Relaxed surfaces of SbILa4O4 (C2/m)

Miller indices refer to the conventional cell with roughly a = 13.8 Å, b = 4.1 Å, c = 8.3 Å, beta = 108.0°. A slab's termination, or an adsorbate's site, needn't be the most stable one. Unless it was free, the lattice is the bulk crystal's, which may come from another functional.

A (100) slab (4 I, 16 La, 16 O and 4 Sb atoms), relaxed in r2SCAN+D4:
40
Lattice="8.2717 0 0 0 8.3127 0 0 0 28.7755" pbc="T T F"
I 0 4.262 7.993
Sb 4.136 8.236 8.222
La 2.135 2.016 9.855
La 6.136 2.016 9.855
La 2.136 6.313 10.029
La 6.135 6.313 10.029
O 0 2.04 10.91
O 2.119 4.144 11.017
O 6.152 4.144 11.017
O 4.136 2.152 11.063
O 2.014 0.051 11.179
O 6.258 0.051 11.179
O 0 6.283 11.177
O 4.136 6.213 11.337
La 0 4.058 12.144
La 4.136 0.134 12.274
La 0 0.148 12.369
La 4.136 4.056 12.358
Sb 2.046 2.132 14.388
Sb 6.225 2.132 14.388
I 2.047 6.288 14.388
I 6.225 6.288 14.388
La 4.136 0.207 16.417
La 0 4.115 16.406
La 4.136 4.129 16.501
La 0 0.206 16.631
O 4.136 6.363 17.438
O 2.014 4.213 17.597
O 6.258 4.213 17.597
O 0 6.293 17.599
O 4.136 2.112 17.712
O 2.119 0.12 17.759
O 6.152 0.12 17.759
O 0 2.223 17.866
La 2.136 6.263 18.746
La 6.135 6.263 18.746
La 2.135 2.248 18.921
La 6.136 2.248 18.921
Sb 4.136 4.341 20.554
I 0 0.002 20.782

A (001) slab (4 I, 16 La, 16 O and 4 Sb atoms), relaxed in r2SCAN+D4:
40
Lattice="7.2081 0 0 2.3731 7.924 0 0 0 31.4532" pbc="T T F"
I 3.392 7.61 7.877
O 5.968 4.677 8.904
O 4.725 0.752 8.965
La 6.313 2.4 9.294
La 7.497 6.415 9.251
La 3.004 1.233 10.491
La 4.246 5.229 10.466
O 4.682 2.914 10.788
O 5.902 6.869 10.808
Sb 1.217 3.973 11.479
Sb 7.175 0.019 11.947
O 3.669 1.055 12.779
O 4.878 5.023 12.761
La 5.343 2.708 13.025
La 6.558 6.683 13.037
La 2.005 1.541 14.307
La 3.206 5.533 14.277
O 3.679 3.219 14.746
O 4.88 7.171 14.774
I 7.249 4.3 15.578
I 5.895 0.398 15.876
O 2.257 1.479 16.707
O 3.429 5.452 16.68
La 3.931 3.157 17.146
La 5.103 7.09 17.177
La 7.801 1.99 18.429
La 8.96 5.94 18.416
O 2.267 3.643 18.674
O 3.431 7.6 18.692
Sb 5.969 4.68 19.506
Sb 4.719 0.725 19.974
O 2.407 5.753 20.646
O 1.254 1.784 20.665
La 2.932 3.465 20.962
La 4.064 7.393 20.987
La 6.831 2.299 22.159
La 8.02 6.207 22.202
O 7.176 0.021 22.549
O 1.211 3.946 22.488
I 4.917 5.012 23.576

A (310) slab (4 I, 16 La, 16 O and 4 Sb atoms), relaxed in r2SCAN+D4:
40
Lattice="8.3127 0 0 2.1318 9.0345 0 0 0 26.2879" pbc="T T F"
O 8.36 1.119 7.854
O 4.171 0.942 8.13
La 6.391 0.233 8.641
La 8.428 3.366 8.61
Sb 2.148 6.14 8.613
La 1.96 0.128 8.656
La 4.112 3.227 8.724
I 6.263 6.188 8.683
O 6.299 2.503 9.333
O 2.063 2.358 9.43
O 8.349 3.846 10.875
O 4.174 3.674 11.011
La 8.46 6.14 11.518
Sb 8.308 0.003 11.557
La 4.082 6.033 11.608
I 4.143 0.006 11.665
La 6.365 2.997 11.726
La 1.985 2.9 11.767
O 6.277 5.281 12.338
O 2.084 5.149 12.462
O 8.36 6.725 13.825
O 4.167 6.594 13.95
La 8.46 8.974 14.521
I 4.17 2.834 14.623
La 4.079 8.877 14.561
Sb 8.318 2.837 14.731
La 6.362 5.842 14.68
La 1.984 5.734 14.77
O 6.27 8.2 15.277
O 2.095 8.028 15.413
O 6.25 0.482 16.858
O 2.013 0.337 16.954
La 1.921 2.607 17.647
La 6.352 2.712 17.632
I 4.181 5.687 17.605
La 6.332 8.648 17.564
Sb 8.297 5.734 17.675
La 2.017 8.509 17.678
O 4.142 1.898 18.158
O 8.265 1.721 18.434
